Relaxed structures: P-3m1 Ac2O3(0001) on Fd-3m Ge(111)

1 cell of Ac2O3(0001) on 1 of Ge(111), with [1-210] along [10-1]; the film is strained by −2.1% and −2.1% in the plane and +2.5% along its normal. The learned potential PET-MAD placed the film on the substrate, for up to three pairs of terminations. DFT then relaxed up to 6 Å on each side of the interface, with the rest of the substrate held and the rest of the film rigid, and the same atoms of each slab alone.

The interface (6 Ac, 14 Ge, 1 H and 9 O atoms), relaxed in r2SCAN+rVV10:
30
Lattice="4.0008 0 0 -2.0004 3.4648 0 0 0 56" pbc="T T F"
H 2.011 1.156 7.424
Ge 2.009 1.157 8.965
Ge 0.008 2.312 9.745
Ge 0.007 2.311 12.19
Ge 0.007 0.001 13.012
Ge 0 0 15.461
Ge 2 1.155 16.277
Ge 2 1.155 18.727
Ge 0 2.31 19.544
Ge 0 2.31 21.994
Ge 0 0 22.811
Ge -1.997 3.46 25.267
Ge 2.001 1.152 26.075
Ge 1.981 1.157 28.549
Ge -0.024 2.315 29.313
O 1.981 1.146 31.848
Ac 1.982 3.455 32.436
O -0.021 2.301 34.028
Ac 1.98 1.146 35.579
O 1.98 3.456 36.314
O 1.98 1.145 38.123
Ac 1.98 3.456 38.852
O -0.021 2.301 40.429
Ac 1.979 1.147 42.006
O 1.98 3.455 42.733
O 1.981 1.148 44.495
Ac 1.98 3.454 45.234
O -0.028 2.297 46.728
Ac 1.975 1.144 48.334
O 1.975 3.453 48.915

The strained slab of P-3m1 Ac2O3(0001) alone (6 Ac and 9 O atoms), relaxed in r2SCAN+rVV10:
15
Lattice="4.0008 0 0 -2.0004 3.4648 0 0 0 30.24" pbc="T T F"
O 1.977 1.14 6.451
Ac 1.977 3.45 7.116
O -0.024 2.295 8.707
Ac 1.977 1.14 10.272
O 1.977 3.45 11.005
O 1.977 1.14 12.814
Ac 1.977 3.45 13.543
O -0.024 2.296 15.12
Ac 1.976 1.141 16.697
O 1.977 3.45 17.424
O 1.978 1.142 19.186
Ac 1.978 3.448 19.925
O -0.031 2.291 21.419
Ac 1.972 1.138 23.025
O 1.972 3.447 23.606
